Relaxed structures from a DFT study of these cases:
- atomic O on the Ni/Si-terminated NiSi(111) surface; axes b < a < c, 1.3 O atoms/nm²
- subsurface interstitial O under the Ni/Si-terminated NiSi(111) surface; axes b < a < c, 1.3 O atoms/nm²
- inward diffusion of O at the Ni/Si-terminated NiSi(111) surface; axes b < a < c, 1.3 O atoms/nm²
- outward diffusion of O at the Ni/Si-terminated NiSi(111) surface; axes b < a < c, 1.3 O atoms/nm²
- the transition state for diffusion of O into the Ni/Si-terminated NiSi(111) surface; axes b < a < c, 1.3 O atoms/nm²

They can include metastable forms, forms that only their symmetry keeps from distorting, and reference structures, such as a clean host or a free molecule. Many lattices were held, and may come from another functional. Learned potentials proposed many of the starting structures, and made any amorphous part.

A slab (36 Ni, 1 O and 40 Si atoms), relaxed in rev-vdW-DF2 with the first 26 atoms held:
77
Lattice="10.154 0 0 -0.47 7.5943 0 0 0 24.3" pbc="T T F"
Si 8.977 0.833 5.5
Si 3.665 4.63 5.5
Ni 1.128 0.699 5.714
Ni 5.97 4.496 5.714
Si 5.958 2.223 5.849
Si 0.646 6.02 5.849
Si 3.379 1.497 5.925
Si 8.221 5.294 5.925
Ni 8.209 3.022 6.06
Ni 2.897 6.819 6.06
Si 0.36 2.887 6.274
Si 5.202 6.684 6.274
Ni 7.278 0.711 7.01
Ni 1.966 4.508 7.01
Ni 4.285 3.147 7.279
Ni 9.127 6.944 7.279
Si 1.049 0.97 8.015
Si 5.891 4.768 8.015
Ni 3.354 0.836 8.229
Ni 8.196 4.633 8.229
Si 5.605 1.635 8.44
Si 8.184 2.361 8.365
Si 0.293 5.432 8.44
Si 2.872 6.158 8.365
Ni 0.281 3.159 8.575
Ni 5.123 6.956 8.575
Si 2.583 3.012 8.767
Si 7.425 6.82 8.778
Ni 4.193 4.627 9.524
Ni 9.498 0.849 9.557
Ni 6.481 3.294 9.804
Ni 1.183 7.086 9.811
Si 3.247 1.142 10.515
Si 8.062 4.937 10.528
Ni 0.225 4.786 10.723
Ni 5.545 1.054 10.876
Si 7.812 1.79 10.948
Si 0.21 2.517 10.889
Si 2.475 5.501 10.89
Si 5.049 6.327 10.863
Ni 2.474 3.272 11.089
Ni 7.292 7.107 11.105
Si 9.618 6.96 11.325
Si 4.809 3.266 11.366
Ni 1.523 1.007 12.036
Ni 6.381 4.876 12.061
Ni 3.293 7.174 12.145
Ni 8.71 3.458 12.282
Si 0.179 5.066 13.053
Si 5.223 1.031 13.221
Ni 7.62 1.191 13.228
Ni 2.476 4.929 13.247
Si 2.457 2.647 13.339
Si 7.297 6.497 13.438
Si 9.958 1.941 13.501
Si 4.637 5.935 13.56
Ni 9.517 7.266 13.614
Ni 4.8 3.755 13.692
Si 1.669 7.09 13.745
Si 7.024 3.373 13.794
O 3.957 1.984 13.963
Ni 8.645 4.949 14.522
Ni 0.905 3.555 14.838
Ni 5.723 7.415 14.926
Si 7.69 1.437 15.645
Si 2.342 5.282 15.649
Ni 10.023 1.395 15.741
Ni 4.675 5.336 15.846
Ni 1.443 7.429 15.947
Ni 6.769 3.646 15.999
Si 9.39 6.724 15.99
Si 2.155 2.064 16.078
Si 7.061 5.898 16.06
Si 9.096 3.432 16.24
Si 4.433 3.181 16.29
Si 3.708 7.409 16.288
Ni 5.679 1.423 16.731

A slab (36 Ni, 1 O and 40 Si atoms), relaxed in rev-vdW-DF2 with the first 26 atoms held:
77
Lattice="10.154 0 0 -0.47 7.5943 0 0 0 24.3" pbc="T T F"
Si 8.977 0.833 5.5
Si 3.665 4.63 5.5
Ni 1.128 0.699 5.714
Ni 5.97 4.496 5.714
Si 5.958 2.223 5.849
Si 0.646 6.02 5.849
Si 3.379 1.497 5.925
Si 8.221 5.294 5.925
Ni 8.209 3.022 6.06
Ni 2.897 6.819 6.06
Si 0.36 2.887 6.274
Si 5.202 6.684 6.274
Ni 7.278 0.711 7.01
Ni 1.966 4.508 7.01
Ni 4.285 3.147 7.279
Ni 9.127 6.944 7.279
Si 1.049 0.97 8.015
Si 5.891 4.768 8.015
Ni 3.354 0.836 8.229
Ni 8.196 4.633 8.229
Si 5.605 1.635 8.44
Si 8.184 2.361 8.365
Si 0.293 5.432 8.44
Si 2.872 6.158 8.365
Ni 0.281 3.159 8.575
Ni 5.123 6.956 8.575
Si 2.581 3.007 8.758
Si 7.426 6.823 8.783
Ni 4.192 4.629 9.517
Ni 9.496 0.85 9.562
Ni 6.483 3.295 9.8
Ni 1.181 7.089 9.81
Si 3.248 1.137 10.519
Si 8.064 4.938 10.531
Ni 0.229 4.782 10.718
Ni 5.548 1.054 10.881
Si 0.208 2.513 10.899
Si 2.478 5.509 10.882
Si 5.051 6.327 10.862
Si 7.811 1.797 10.956
Ni 2.469 3.273 11.066
Ni 7.294 7.114 11.118
Si 4.81 3.274 11.347
Si 9.619 6.953 11.326
Ni 1.522 0.987 12.044
Ni 6.392 4.9 12.07
Ni 3.302 7.17 12.158
Ni 8.706 3.463 12.289
Si 0.186 5.074 13.042
Si 5.232 1.01 13.223
Ni 7.589 1.201 13.234
Ni 2.477 4.921 13.218
Si 2.422 2.648 13.303
Si 9.934 1.921 13.496
Si 7.284 6.511 13.469
Ni 4.809 3.77 13.622
Si 4.637 5.943 13.602
Ni 9.521 7.244 13.62
Si 7.03 3.413 13.832
Si 1.699 7.083 13.789
O 3.958 2.024 13.923
Ni 8.691 4.97 14.543
Ni 0.909 3.528 14.825
Ni 5.663 7.464 15.014
Si 2.42 5.106 15.601
Ni 9.972 1.305 15.708
Si 7.61 1.5 15.659
Ni 3.952 1.279 15.784
Ni 4.852 5.159 15.86
Si 9.467 6.651 16.008
Ni 1.481 7.284 16.019
Si 1.917 2 16.127
Ni 7.021 3.762 16.055
Si 7.113 6.022 16.056
Si 9.222 3.39 16.28
Si 5.014 3.036 16.457
Si 3.751 6.903 16.582
